Relaxed structures from a DFT study of these cases:
- tricarbonyl(trimethylenemethane)ruthenium adsorbed on a full inhibitor layer of acetic acid (bound by AcOH + OH* → C2H3O2* + H2O; 3.8 per nm²) on a disordered RuO2 layer on Ru(0001), with 3.8 OH per nm² (a model of ruthenium's native oxide)
- the reaction Ru(tmm)(CO)3 → Ru(tmm)(CO)2* + CO (Ru(tmm)(CO)3 = tricarbonyl(trimethylenemethane)ruthenium) at a full inhibitor layer of acetic acid (bound by AcOH + OH* → C2H3O2* + H2O; 3.8 per nm²) on a disordered RuO2 layer on Ru(0001), with 3.8 OH per nm² (a model of ruthenium's native oxide)
- the reaction [C2H3O2]* + Ru(tmm)(CO)3 → [C2H3O2]Ru(tmm)(CO)2* + CO (Ru(tmm)(CO)3 = tricarbonyl(trimethylenemethane)ruthenium) at a full inhibitor layer of acetic acid (bound by AcOH + OH* → C2H3O2* + H2O; 3.8 per nm²) on a disordered RuO2 layer on Ru(0001), with 3.8 OH per nm² (a model of ruthenium's native oxide)
- tricarbonyl(trimethylenemethane)ruthenium adsorbed on a full inhibitor layer of acetic acid (bound by AcOH + OH* → C2H3O2* + H2O; 3.8 per nm²), less one molecule per cell, on a disordered RuO2 layer on Ru(0001), with 3.8 OH per nm² (a model of ruthenium's native oxide)
- the reaction O-H* + Ru(tmm)(CO)3 → O-Ru(CO)3(tmm·H)* (Ru(tmm)(CO)3 = tricarbonyl(trimethylenemethane)ruthenium) at a full inhibitor layer of acetic acid (bound by AcOH + OH* → C2H3O2* + H2O; 3.8 per nm²), less one molecule per cell, on a disordered RuO2 layer on Ru(0001), with 3.8 OH per nm² (a model of ruthenium's native oxide)
- the reaction Ru(tmm)(CO)3 → Ru(tmm)(CO)2* + CO (Ru(tmm)(CO)3 = tricarbonyl(trimethylenemethane)ruthenium) at a full inhibitor layer of acetic acid (bound by AcOH + OH* → C2H3O2* + H2O; 3.8 per nm²), less one molecule per cell, on a disordered RuO2 layer on Ru(0001), with 3.8 OH per nm² (a model of ruthenium's native oxide)
- the reaction [C2H3O2]* + Ru(tmm)(CO)3 → [C2H3O2]Ru(tmm)(CO)2* + CO (Ru(tmm)(CO)3 = tricarbonyl(trimethylenemethane)ruthenium) at a full inhibitor layer of acetic acid (bound by AcOH + OH* → C2H3O2* + H2O; 3.8 per nm²), less one molecule per cell, on a disordered RuO2 layer on Ru(0001), with 3.8 OH per nm² (a model of ruthenium's native oxide)

They can include metastable forms and reference structures, such as a clean host or a free molecule. Learned potentials proposed many of the starting structures, and made any amorphous part.

A slab (C19H24O44Ru92, net moment 1.6 μB), relaxed in r2SCAN+rVV10 with the first 25 atoms held:
179
Lattice="13.485 0 0 -6.7425 11.6784 0 0 0 27.5" pbc="T T F"
Ru 1.348 0.779 6
Ru 4.045 0.779 6
Ru 6.742 0.779 6
Ru 9.439 0.779 6
Ru 12.136 0.779 6
Ru 0 3.114 6
Ru 2.697 3.114 6
Ru 5.394 3.114 6
Ru 8.091 3.114 6
Ru 10.788 3.114 6
Ru -1.349 5.45 6
Ru 1.348 5.45 6
Ru 4.045 5.45 6
Ru 6.742 5.45 6
Ru 9.439 5.45 6
Ru -2.697 7.786 6
Ru 0 7.786 6
Ru 2.697 7.786 6
Ru 5.394 7.786 6
Ru 8.091 7.786 6
Ru -4.046 10.121 6
Ru -1.349 10.121 6
Ru 1.348 10.121 6
Ru 4.045 10.121 6
Ru 6.742 10.121 6
Ru 5.38 1.563 8.034
Ru -1.357 3.898 8.049
Ru 1.356 3.894 8.027
Ru 6.746 3.859 8.033
Ru 9.421 3.873 8.017
Ru -2.666 6.238 8.018
Ru -0.015 6.242 8.033
Ru 2.723 6.236 8.042
Ru 5.385 6.238 8.037
Ru 8.091 6.267 8.014
Ru -4.045 8.542 8.031
Ru 6.739 8.548 8.026
Ru 1.353 8.57 8.038
Ru -5.378 10.913 8.033
Ru -2.698 10.9 8.048
Ru 0.01 1.538 8.06
Ru 8.101 1.549 8.085
Ru 10.773 1.539 8.073
Ru 2.686 1.555 8.092
Ru 4.055 3.891 8.068
Ru -1.342 8.58 8.075
Ru 4.079 8.585 8.082
Ru -0.023 10.879 8.07
Ru 2.701 10.888 8.097
Ru 5.381 10.917 8.05
Ru 6.784 5.42 9.995
Ru 9.455 5.448 9.985
Ru 1.347 5.519 10.027
Ru 6.785 10.231 10.033
Ru 6.684 0.748 10.112
Ru 5.451 3.068 10.144
Ru 10.742 3.101 10.054
Ru -0.026 3.184 10.054
Ru 4.094 5.453 10.132
Ru -2.698 7.773 10.114
Ru 0.008 7.785 10.13
Ru 2.773 7.773 10.114
Ru -4.046 10.109 10.065
Ru 1.308 0.806 10.213
Ru 4.055 0.864 10.186
Ru 9.425 0.861 10.228
Ru 12.161 0.865 10.188
Ru 8.083 3.014 10.189
Ru 2.644 3.15 10.168
Ru -1.307 5.446 10.172
Ru 5.425 7.689 10.207
Ru 8.164 7.813 10.165
Ru 1.232 10.025 10.157
Ru -1.365 10.097 10.241
Ru 4.219 10.058 10.248
O 2.605 10.745 11.362
O -0.68 4.14 11.761
O 8.961 2.108 11.94
O 6.933 5.12 11.896
O 9.588 5.08 11.856
O 1.244 5.925 12.008
O -2.439 10.118 12.039
O 6.61 0.662 12.065
O 4.074 1.241 12.134
O 2.214 3.342 12.078
O 3.03 7.831 12.102
O 1.245 1.033 12.204
O 11.971 1.228 12.163
O 5.583 7.418 12.221
O 8.41 7.708 12.227
O 4.991 10.018 12.152
Ru -3.962 11.485 12.247
O 4.1 5.229 12.274
Ru 6.72 8.954 12.287
Ru 6.461 11.421 12.262
Ru 4.096 3.177 12.448
Ru 1.775 9.253 12.627
Ru 7.005 2.536 12.657
Ru -2.142 5.414 12.691
Ru -0.187 7.35 12.652
Ru -2.932 8.124 12.652
O -5.465 10.32 12.728
Ru -0.584 10.514 12.821
Ru 0.778 4.31 13.104
Ru 8.267 5.83 13.108
Ru 5.788 5.783 13.271
Ru 2.71 6.337 13.255
O 5.656 3.645 13.47
O -1.282 8.652 13.515
O 11.048 3.744 13.72
O 8.19 3.918 13.66
O -0.506 5.704 13.747
O -3.373 6.527 13.722
O 1.336 7.722 13.8
O 0.972 10.405 13.821
Ru 11.916 2.007 14.038
Ru 9.524 2.527 13.961
O 0.135 2.786 13.994
O 10.364 0.894 14.337
O 7.718 1.546 14.347
O -3.665 11.357 14.288
O 6.144 11.64 14.336
O 3.433 2.874 14.512
O 4.31 6.542 14.537
O 7.167 6.477 14.464
O 6.158 9.403 14.48
O -1.417 11.405 14.497
O 2.164 4.734 14.664
C -2.596 11.484 14.948
C 5.877 10.522 14.952
C 2.833 3.729 15.174
C 7.218 1.593 15.615
C 4.218 7.075 15.773
O 6.312 2.317 15.933
O 9.667 3.062 15.918
O 11.846 2.52 16.031
O 3.248 7.731 16.077
H 4.14 10.404 16.12
H 0.974 8.688 16.179
H -0.668 9.525 16.173
H 8.935 0.48 16.271
C -0.738 7.371 16.3
C 5.2 10.62 16.28
H 0.665 11.304 16.315
C 4.008 0.049 16.422
H 6.211 7.37 16.41
C -0.086 8.637 16.39
C 7.879 0.59 16.512
C 10.772 2.961 16.533
H 1.115 6.293 16.496
H -2.721 8.216 16.529
H 5.666 5.721 16.598
H 2.982 0.31 16.67
H 4.699 0.839 16.716
C 2.783 3.63 16.662
C 0.056 6.261 16.716
C 5.352 6.761 16.695
C -2.1 7.35 16.73
H 5.304 11.618 16.699
H -0.403 5.278 16.751
H -2.621 6.401 16.769
H 1.806 3.215 16.929
H 3.575 2.983 17.03
H 5.591 9.862 16.957
H -2.453 10.818 16.956
H 2.843 4.624 17.106
H 7.725 0.869 17.552
H 5.048 6.988 17.714
C 10.78 3.354 17.976
H 10.162 4.237 18.128
H -1.691 3.527 18.325
Ru -0.566 7.665 18.354
H 10.34 2.54 18.557
C 1.192 7.859 19.083
C -1.354 9.202 19.168
O 2.263 7.965 19.473
C -1.213 6.364 19.591
O -1.829 10.146 19.615
O -1.61 5.565 20.312

A slab (C18H24O43Ru92, net moment 1.4 μB), relaxed in r2SCAN+rVV10 with the first 25 atoms held:
177
Lattice="13.485 0 0 -6.7425 11.6784 0 0 0 27.5" pbc="T T F"
Ru 1.348 0.779 6
Ru 4.045 0.779 6
Ru 6.742 0.779 6
Ru 9.439 0.779 6
Ru 12.136 0.779 6
Ru 0 3.114 6
Ru 2.697 3.114 6
Ru 5.394 3.114 6
Ru 8.091 3.114 6
Ru 10.788 3.114 6
Ru -1.349 5.45 6
Ru 1.348 5.45 6
Ru 4.045 5.45 6
Ru 6.742 5.45 6
Ru 9.439 5.45 6
Ru -2.697 7.786 6
Ru 0 7.786 6
Ru 2.697 7.786 6
Ru 5.394 7.786 6
Ru 8.091 7.786 6
Ru -4.046 10.121 6
Ru -1.349 10.121 6
Ru 1.348 10.121 6
Ru 4.045 10.121 6
Ru 6.742 10.121 6
Ru 5.384 1.562 8.039
Ru -1.355 3.9 8.047
Ru 1.355 3.89 8.027
Ru 6.746 3.855 8.03
Ru 9.419 3.869 8.015
Ru -2.668 6.239 8.015
Ru -0.016 6.244 8.026
Ru 2.721 6.244 8.046
Ru 5.381 6.241 8.035
Ru 8.091 6.266 8.008
Ru -4.045 8.542 8.027
Ru 6.736 8.547 8.026
Ru -5.379 10.914 8.029
Ru -2.695 10.9 8.043
Ru 5.375 10.915 8.05
Ru 0.007 1.541 8.058
Ru 8.098 1.546 8.094
Ru 10.769 1.538 8.075
Ru 2.689 1.554 8.09
Ru 4.055 3.89 8.064
Ru -1.34 8.578 8.075
Ru 1.356 8.581 8.052
Ru 4.074 8.583 8.091
Ru -0.015 10.879 8.084
Ru 2.7 10.888 8.091
Ru 6.783 5.418 9.981
Ru 9.452 5.444 9.979
Ru 1.346 5.518 10.022
Ru 6.781 10.225 10.023
Ru 6.687 0.741 10.136
Ru 5.447 3.067 10.146
Ru 10.745 3.1 10.05
Ru -0.025 3.179 10.055
Ru 4.086 5.451 10.127
Ru -2.699 7.771 10.109
Ru 0.013 7.796 10.137
Ru 2.765 7.773 10.148
Ru -4.049 10.108 10.054
Ru 1.298 0.807 10.2
Ru 9.424 0.847 10.25
Ru 4.064 0.86 10.186
Ru 12.155 0.863 10.182
Ru 8.088 3.012 10.195
Ru 2.647 3.147 10.163
Ru -1.313 5.458 10.163
Ru 5.414 7.686 10.214
Ru 8.167 7.81 10.15
Ru 1.244 10.039 10.19
Ru -1.369 10.094 10.225
Ru 4.205 10.055 10.261
O 2.614 10.75 11.413
O -0.728 4.163 11.742
O 6.925 5.134 11.869
O 9.582 5.091 11.855
O 8.933 2.105 11.963
O 1.224 5.926 12.002
O -2.443 10.086 12.031
O 6.627 0.613 12.101
O 4.08 1.221 12.141
O 2.203 3.323 12.066
O 2.976 7.777 12.136
O 5.015 9.994 12.134
O 1.243 1.018 12.19
O 11.967 1.224 12.162
O 5.56 7.413 12.236
O 8.435 7.697 12.208
Ru -3.963 11.473 12.224
O 4.065 5.205 12.263
Ru 6.734 8.93 12.267
Ru 6.452 11.408 12.253
Ru 4.081 3.157 12.449
Ru 6.99 2.511 12.649
Ru -0.233 7.33 12.597
Ru -2.16 5.44 12.694
Ru -2.963 8.101 12.68
O -5.457 10.312 12.671
Ru 1.789 9.244 12.764
Ru -0.645 10.488 12.852
Ru 0.745 4.311 13.072
Ru 8.252 5.832 13.095
Ru 5.768 5.753 13.254
Ru 2.682 6.24 13.283
O 5.642 3.648 13.439
O -1.293 8.633 13.593
O 11.021 3.76 13.691
O 8.156 3.935 13.657
O -0.517 5.687 13.76
O -3.406 6.512 13.758
O 0.119 2.768 13.946
O 1.241 7.692 13.878
Ru 11.896 2.043 14.004
Ru 9.493 2.559 13.977
H 3.737 10.452 13.975
H 3.894 8.669 14.119
O 0.762 10.247 14.082
O 10.35 0.933 14.326
C 3.269 9.538 14.322
O -3.738 11.321 14.268
O 6.22 11.56 14.347
O 7.666 1.594 14.403
O 7.147 6.515 14.412
O 3.383 2.819 14.512
O 6.457 9.328 14.462
O -1.501 11.427 14.527
O 2.075 4.651 14.635
O 4.342 6.285 14.652
C -2.688 11.503 14.948
C 6.408 10.457 14.995
C 2.594 3.549 15.124
Ru 0.16 8.605 15.456
C 7.067 1.726 15.617
C 2.871 9.615 15.744
O 6.108 2.428 15.805
O 9.687 3.152 15.914
O 11.861 2.586 15.994
H 6.151 4.742 15.982
C 4.361 5.929 15.963
H 2.367 7.565 16.112
H 3.987 11.386 16.105
C -0.298 7.061 16.331
H 0.893 11.503 16.311
C 3.839 0.113 16.403
H 1.341 2.422 16.358
C 2.041 8.569 16.368
H 2.876 0.596 16.533
C 10.812 3.077 16.499
C 2.111 3.189 16.489
H 6.363 6.395 16.536
C 3.381 10.592 16.519
C 6.661 10.569 16.466
C 5.682 5.546 16.552
O 3.344 5.926 16.618
H -5.742 10.486 16.602
C 7.686 0.855 16.658
H 4.644 0.732 16.792
H 8.742 1.092 16.763
O -0.578 6.104 16.903
C -0.534 9.474 16.907
H -2.914 10.844 16.944
H 6.325 11.529 16.853
H 1.676 4.058 16.97
H 6.184 9.746 16.993
H 2.93 2.784 17.08
H 2.004 8.668 17.452
H 7.165 0.977 17.605
H 5.502 5.214 17.571
H 3.189 10.599 17.587
C 10.87 3.565 17.912
O -0.855 9.934 17.915
H 10.324 4.503 17.994
H -1.584 3.692 18.228
H 10.375 2.832 18.554

A slab (C19H24O44Ru92, net moment 0.6 μB), relaxed in r2SCAN+rVV10 with the first 25 atoms held:
179
Lattice="13.485 0 0 -6.7425 11.6784 0 0 0 27.5" pbc="T T F"
Ru 1.348 0.779 6
Ru 4.045 0.779 6
Ru 6.742 0.779 6
Ru 9.439 0.779 6
Ru 12.136 0.779 6
Ru 0 3.114 6
Ru 2.697 3.114 6
Ru 5.394 3.114 6
Ru 8.091 3.114 6
Ru 10.788 3.114 6
Ru -1.349 5.45 6
Ru 1.348 5.45 6
Ru 4.045 5.45 6
Ru 6.742 5.45 6
Ru 9.439 5.45 6
Ru -2.697 7.786 6
Ru 0 7.786 6
Ru 2.697 7.786 6
Ru 5.394 7.786 6
Ru 8.091 7.786 6
Ru -4.046 10.121 6
Ru -1.349 10.121 6
Ru 1.348 10.121 6
Ru 4.045 10.121 6
Ru 6.742 10.121 6
Ru 5.383 1.564 8.029
Ru -1.358 3.901 8.046
Ru 1.356 3.894 8.023
Ru 6.746 3.861 8.035
Ru 9.418 3.872 8.017
Ru -2.663 6.244 8.021
Ru -0.015 6.242 8.028
Ru 2.725 6.235 8.04
Ru 5.386 6.238 8.038
Ru 8.092 6.269 8.015
Ru -4.041 8.544 8.037
Ru 6.743 8.548 8.028
Ru 1.353 8.57 8.035
Ru -5.372 10.909 8.034
Ru 5.38 10.917 8.047
Ru 0.009 1.535 8.056
Ru 8.101 1.547 8.084
Ru 10.772 1.538 8.07
Ru 2.688 1.557 8.089
Ru 4.054 3.891 8.065
Ru -1.35 8.581 8.09
Ru 4.081 8.585 8.08
Ru -2.699 10.895 8.052
Ru -0.029 10.877 8.069
Ru 2.7 10.887 8.099
Ru -0.025 3.181 10.043
Ru 6.785 5.423 9.997
Ru 1.346 5.519 10.019
Ru 9.455 5.454 9.983
Ru 6.784 10.232 10.03
Ru 6.678 0.747 10.112
Ru 5.453 3.069 10.139
Ru 10.744 3.101 10.052
Ru 4.096 5.455 10.131
Ru -2.677 7.737 10.128
Ru 0.012 7.789 10.13
Ru 2.775 7.775 10.107
Ru -4.044 10.106 10.081
Ru 1.307 0.807 10.205
Ru 4.056 0.864 10.174
Ru 9.424 0.863 10.23
Ru 12.158 0.861 10.181
Ru 8.079 3.011 10.19
Ru 2.638 3.149 10.163
Ru -1.307 5.442 10.189
Ru 5.423 7.691 10.205
Ru 8.178 7.806 10.183
Ru 1.228 10.026 10.154
Ru 4.219 10.059 10.246
Ru -1.379 10.098 10.276
O 2.605 10.746 11.355
O -0.674 4.11 11.75
O 8.944 2.093 11.942
O 6.932 5.144 11.9
O 9.567 5.093 11.851
O 1.237 5.905 11.994
O 6.589 0.663 12.064
O 4.071 1.276 12.112
O 2.203 3.347 12.075
O 3.017 7.84 12.098
O 4.989 10.031 12.145
O -2.439 10.164 12.091
O 1.226 1.055 12.19
O 11.959 1.224 12.152
O 5.57 7.434 12.22
O 8.366 7.695 12.24
Ru -3.957 11.535 12.246
O 4.09 5.255 12.273
Ru 6.72 8.959 12.283
Ru 6.462 11.427 12.254
Ru 4.09 3.207 12.43
Ru -0.224 7.363 12.601
Ru 1.759 9.261 12.618
Ru 6.988 2.539 12.651
Ru -2.156 5.376 12.687
O -5.46 10.342 12.726
Ru -0.583 10.513 12.845
Ru -3.061 8.242 12.952
Ru 0.768 4.301 13.101
Ru 8.265 5.81 13.134
Ru 2.682 6.343 13.243
Ru 5.784 5.796 13.269
O 5.653 3.671 13.457
O -1.235 8.647 13.562
O 11.022 3.703 13.693
O 8.186 3.903 13.658
O -0.526 5.719 13.71
O -3.354 6.443 13.78
O 1.306 7.719 13.771
O 1.002 10.442 13.815
Ru 11.899 1.983 14.033
Ru 9.505 2.5 13.964
O 0.111 2.782 13.988
O 10.341 0.863 14.325
O -3.658 11.588 14.284
O 6.136 11.626 14.332
O 7.676 1.561 14.353
O 3.445 2.894 14.476
O 7.154 6.451 14.49
O 4.293 6.578 14.534
C -3.926 8.894 14.473
O 6.142 9.386 14.455
O -1.415 11.407 14.518
O 2.154 4.735 14.664
C 5.855 10.503 14.93
C -2.587 11.593 14.954
C 2.849 3.739 15.157
O -4.436 9.058 15.486
C 7.173 1.679 15.615
C 4.089 6.886 15.804
O 6.277 2.43 15.895
O 9.658 3.04 15.914
H 0.73 9.374 15.9
O 11.821 2.446 16.028
H 4.073 10.485 16.017
O 2.994 7.349 16.104
H 8.81 0.435 16.241
C 5.139 10.588 16.238
C 4.026 0.126 16.433
H -0.788 8.479 16.425
C 10.765 2.924 16.528
H 6.056 7.262 16.463
C 7.809 0.713 16.563
C 2.864 3.628 16.643
H 0.45 11.49 16.552
H 2.995 0.341 16.7
H 4.687 0.941 16.728
H 5.556 5.602 16.661
C 5.209 6.635 16.749
C 0.189 8.867 16.691
H 5.301 11.554 16.712
H 1.948 3.11 16.945
O -0.235 5.033 16.872
H 5.437 9.768 16.888
H -2.378 10.897 16.938
H 3.734 3.063 16.967
H 2.83 4.618 17.097
C 0.501 5.879 17.145
H 7.807 1.127 17.57
H 2.414 10.053 17.643
Ru 1.502 7.358 17.727
H 4.887 6.849 17.766
C 10.792 3.378 17.951
H 10.705 4.465 17.959
C 0.494 9.129 18.056
H -1.76 3.092 18.427
C 1.842 9.485 18.368
H 9.933 2.969 18.483
H -1.055 7.77 18.762
C -0.065 8.159 18.972
C 2.447 6.469 19.083
H 2.122 9.611 19.407
O 2.934 5.944 19.99
H 0.187 8.237 20.023

A slab (C18H24O43Ru92, net moment 1.5 μB), relaxed in r2SCAN+rVV10 with the first 25 atoms held:
177
Lattice="13.485 0 0 -6.7425 11.6784 0 0 0 27.5" pbc="T T F"
Ru 1.348 0.779 6
Ru 4.045 0.779 6
Ru 6.742 0.779 6
Ru 9.439 0.779 6
Ru 12.136 0.779 6
Ru 0 3.114 6
Ru 2.697 3.114 6
Ru 5.394 3.114 6
Ru 8.091 3.114 6
Ru 10.788 3.114 6
Ru -1.349 5.45 6
Ru 1.348 5.45 6
Ru 4.045 5.45 6
Ru 6.742 5.45 6
Ru 9.439 5.45 6
Ru -2.697 7.786 6
Ru 0 7.786 6
Ru 2.697 7.786 6
Ru 5.394 7.786 6
Ru 8.091 7.786 6
Ru -4.046 10.121 6
Ru -1.349 10.121 6
Ru 1.348 10.121 6
Ru 4.045 10.121 6
Ru 6.742 10.121 6
Ru 5.38 1.563 8.033
Ru -1.356 3.898 8.049
Ru 1.356 3.894 8.027
Ru 6.747 3.859 8.032
Ru 9.421 3.873 8.016
Ru -2.667 6.239 8.018
Ru -0.014 6.243 8.035
Ru 2.723 6.235 8.043
Ru 5.385 6.239 8.036
Ru 8.092 6.267 8.013
Ru -4.044 8.543 8.032
Ru 6.739 8.548 8.026
Ru 1.353 8.57 8.041
Ru -5.378 10.914 8.033
Ru -2.697 10.9 8.049
Ru 5.382 10.917 8.048
Ru 0.01 1.539 8.061
Ru 8.102 1.549 8.083
Ru 10.773 1.539 8.071
Ru 2.687 1.556 8.092
Ru 4.055 3.891 8.067
Ru -1.341 8.579 8.078
Ru 4.079 8.584 8.083
Ru -0.022 10.878 8.069
Ru 2.701 10.887 8.097
Ru 6.785 5.42 9.993
Ru 9.456 5.45 9.985
Ru 1.347 5.519 10.03
Ru 6.785 10.233 10.031
Ru 6.686 0.749 10.109
Ru 5.456 3.067 10.141
Ru 10.743 3.1 10.053
Ru -0.026 3.185 10.055
Ru 4.096 5.452 10.131
Ru -2.697 7.774 10.116
Ru 0.009 7.784 10.136
Ru 2.774 7.77 10.117
Ru -4.047 10.11 10.066
Ru 1.311 0.807 10.212
Ru 4.054 0.866 10.187
Ru 9.425 0.86 10.227
Ru 12.162 0.86 10.185
Ru 8.085 3.015 10.186
Ru 2.644 3.15 10.168
Ru -1.31 5.449 10.169
Ru 5.425 7.689 10.207
Ru 8.167 7.811 10.165
Ru 1.233 10.024 10.159
Ru -1.365 10.096 10.241
Ru 4.219 10.057 10.248
O 2.606 10.742 11.364
O -0.694 4.145 11.758
O 8.958 2.114 11.936
O 6.945 5.122 11.893
O 9.591 5.094 11.858
O 1.236 5.922 12.014
O -2.427 10.119 12.042
O 6.616 0.666 12.06
O 4.077 1.243 12.133
O 2.212 3.346 12.077
O 3.029 7.819 12.109
O 1.251 1.031 12.205
O 11.963 1.22 12.157
O 5.584 7.421 12.22
O 8.417 7.713 12.225
O 4.995 10.019 12.151
O 4.1 5.229 12.267
Ru 6.724 8.954 12.285
Ru 6.466 11.421 12.258
Ru -3.954 11.484 12.254
Ru 4.098 3.182 12.448
Ru 7.002 2.55 12.649
Ru 1.779 9.243 12.627
Ru -2.145 5.423 12.702
Ru -0.191 7.354 12.675
Ru -2.921 8.128 12.663
O -5.46 10.321 12.727
Ru -0.573 10.518 12.818
Ru 0.753 4.307 13.101
Ru 8.273 5.839 13.111
Ru 5.795 5.776 13.263
Ru 2.707 6.317 13.254
O 5.658 3.662 13.472
O -1.276 8.659 13.54
O 11.037 3.735 13.71
O 8.191 3.926 13.66
O -3.373 6.536 13.733
O -0.512 5.706 13.764
O 1.344 7.718 13.818
O 0.983 10.402 13.82
Ru 11.896 1.994 14.032
Ru 9.513 2.526 13.963
O 0.114 2.775 13.978
O 10.341 0.885 14.332
O 7.693 1.564 14.344
O -3.652 11.332 14.299
O 6.141 11.637 14.334
O 3.419 2.819 14.461
O 4.33 6.522 14.542
O 7.159 6.482 14.461
O 6.169 9.398 14.465
O -1.404 11.421 14.477
O 2.178 4.699 14.658
C 5.881 10.512 14.94
C -2.576 11.455 14.948
C 2.649 3.557 15.094
C 7.175 1.629 15.605
O 6.291 2.382 15.914
O 9.661 3.052 15.918
C 4.147 6.546 15.854
O 11.836 2.498 16.023
H 4.126 10.468 16.079
H 0.579 11.321 16.23
H 8.853 0.491 16.302
H 1.548 2.221 16.269
O 3.107 7.05 16.267
C 5.197 10.595 16.266
C 2.162 3.11 16.433
H 5.362 4.892 16.405
C -2.685 11.657 16.43
C 7.786 0.594 16.496
C 10.774 2.965 16.525
H 6.157 6.442 16.502
H 3.018 0.039 16.738
H 4.594 0.893 16.691
C 5.21 5.937 16.695
H 5.353 11.566 16.732
H 1.567 3.882 16.909
H 5.534 9.783 16.907
H -2.191 10.824 16.934
O -0.579 5.814 17.012
H 3.01 2.833 17.059
H 2.014 9.667 17.22
C 0.426 6.244 17.377
H 7.586 0.827 17.539
H 4.934 6.007 17.744
H 0.303 9.301 17.799
C 10.807 3.443 17.939
H 10.778 4.534 17.923
C 1.369 9.148 17.92
Ru 1.977 7 18.137
H -1.763 3.123 18.43
H 9.926 3.087 18.471
H 3.954 8.998 18.614
C 2.597 5.424 18.94
C 1.878 8.77 19.194
C 3.269 8.458 19.259
O 2.92 4.488 19.536
H -0.036 7.946 19.826
C 1.039 7.828 19.898
H 3.679 8.085 20.189
H 1.396 7.423 20.838

A slab (C17H22O43Ru92, net moment 2.6 μB), relaxed in r2SCAN+rVV10 with the first 25 atoms held:
174
Lattice="13.485 0 0 -6.7425 11.6784 0 0 0 27.5" pbc="T T F"
Ru 1.348 0.779 6
Ru 4.045 0.779 6
Ru 6.742 0.779 6
Ru 9.439 0.779 6
Ru 12.136 0.779 6
Ru 0 3.114 6
Ru 2.697 3.114 6
Ru 5.394 3.114 6
Ru 8.091 3.114 6
Ru 10.788 3.114 6
Ru -1.349 5.45 6
Ru 1.348 5.45 6
Ru 4.045 5.45 6
Ru 6.742 5.45 6
Ru 9.439 5.45 6
Ru -2.697 7.786 6
Ru 0 7.786 6
Ru 2.697 7.786 6
Ru 5.394 7.786 6
Ru 8.091 7.786 6
Ru -4.046 10.121 6
Ru -1.349 10.121 6
Ru 1.348 10.121 6
Ru 4.045 10.121 6
Ru 6.742 10.121 6
Ru 5.38 1.564 8.032
Ru 1.353 3.894 8.026
Ru 6.75 3.851 8.035
Ru 9.421 3.866 8.017
Ru -2.667 6.237 8.011
Ru -0.013 6.243 8.028
Ru 2.722 6.245 8.048
Ru 5.385 6.239 8.031
Ru 8.095 6.267 8.007
Ru -4.047 8.545 8.028
Ru 6.738 8.548 8.026
Ru -5.375 10.914 8.035
Ru -2.699 10.898 8.04
Ru 0.004 1.539 8.06
Ru 8.103 1.547 8.087
Ru 10.77 1.539 8.081
Ru 2.684 1.557 8.09
Ru -1.36 3.898 8.052
Ru 4.055 3.89 8.063
Ru -1.34 8.576 8.072
Ru 1.355 8.576 8.054
Ru 4.074 8.584 8.09
Ru -0.017 10.874 8.075
Ru 2.704 10.887 8.092
Ru 5.382 10.917 8.052
Ru 6.791 5.42 9.979
Ru 9.463 5.45 9.976
Ru 1.345 5.521 10.028
Ru 6.792 10.229 10.03
Ru 6.681 0.748 10.105
Ru 5.448 3.069 10.144
Ru 10.743 3.097 10.066
Ru -0.027 3.19 10.058
Ru 4.091 5.453 10.12
Ru -2.702 7.766 10.096
Ru 0.005 7.788 10.146
Ru 2.773 7.776 10.144
Ru -4.036 10.105 10.068
Ru 1.292 0.82 10.209
Ru 9.421 0.842 10.242
Ru 4.054 0.86 10.173
Ru 12.151 0.859 10.193
Ru 8.082 3.006 10.197
Ru 2.643 3.154 10.159
Ru -1.306 5.455 10.157
Ru 5.42 7.684 10.201
Ru 8.166 7.811 10.158
Ru 1.231 10.033 10.182
Ru -1.363 10.103 10.219
Ru 4.22 10.047 10.26
O 2.616 10.717 11.406
O -0.59 4.239 11.749
O 6.982 5.133 11.86
O 9.622 5.177 11.856
O 8.917 2.015 12.005
O 1.233 5.972 12.025
O -2.533 10.068 11.999
O 6.57 0.655 12.055
O 4.066 1.233 12.122
O 2.22 3.348 12.067
O 3 7.79 12.14
O 1.216 1.044 12.201
O 11.93 1.168 12.188
O 4.071 5.216 12.241
O 5.589 7.407 12.216
O 8.429 7.692 12.227
O 5.016 9.981 12.151
Ru -3.989 11.499 12.234
Ru 6.748 8.936 12.273
Ru 6.453 11.397 12.265
Ru 4.093 3.164 12.419
Ru 7.002 2.483 12.663
Ru -2.11 5.488 12.715
Ru -0.188 7.374 12.676
Ru -2.951 8.095 12.659
O -5.455 10.313 12.712
Ru 1.81 9.279 12.759
Ru -0.664 10.5 12.752
Ru 0.84 4.376 13.122
Ru 8.272 5.83 13.118
O 11.037 3.581 13.25
Ru 5.791 5.747 13.221
Ru 2.701 6.279 13.281
O 5.659 3.649 13.419
O -1.305 8.674 13.521
O 8.201 3.913 13.6
O -0.49 5.732 13.819
O -3.371 6.519 13.785
O 0.829 10.48 13.79
Ru 9.535 2.564 13.941
O 0.139 2.834 13.907
Ru 11.942 2.029 13.993
O 1.286 7.754 13.991
H 4.016 8.953 14.107
H 3.414 10.633 14.234
O -3.716 11.386 14.28
C 3.177 9.577 14.384
O 6.22 11.641 14.354
O 10.408 1.001 14.549
O 7.715 1.657 14.53
O 3.42 2.833 14.509
O 7.109 6.427 14.462
O 4.362 6.458 14.484
O 6.308 9.407 14.547
O -1.469 11.36 14.475
O 2.194 4.706 14.707
H 4.665 7.357 14.678
C -2.636 11.476 14.931
C 6.127 10.54 15.032
C 2.972 3.759 15.185
C 7.134 1.905 15.714
H 1.286 10.991 15.743
O 5.993 2.283 15.816
O 9.82 3.456 15.758
C 2.689 9.358 15.762
O -1.544 2.745 15.943
C -1.077 8.489 15.97
Ru 0.823 8.072 16.137
H 3.661 7.434 16.175
O -2.178 8.684 16.199
C 1.702 10.193 16.333
C 3.954 0.067 16.401
C 10.922 3.349 16.375
C 0.484 6.187 16.369
H 3.649 1.106 16.513
C 5.789 10.711 16.482
C 3.257 3.863 16.647
C 3.02 8.214 16.553
H 4.835 11.237 16.555
H 8.951 1.213 16.707
O 0.222 5.149 16.762
H -3.569 11.101 16.803
C 7.974 1.629 16.939
H 4.173 3.326 16.881
H 3.332 4.914 16.926
H 6.546 11.345 16.947
H -1.847 11.592 16.922
H 5.738 9.747 16.982
H 2.411 3.435 17.193
H 1.705 10.332 17.409
H 8.086 2.571 17.474
H 7.411 0.947 17.577
H -2.671 5.056 17.624
H 3.081 8.353 17.628
C 10.984 3.983 17.732
C 0.584 8.256 17.951
H -1.539 3.803 18.199
H 10.177 3.587 18.349
O 0.448 8.366 19.084
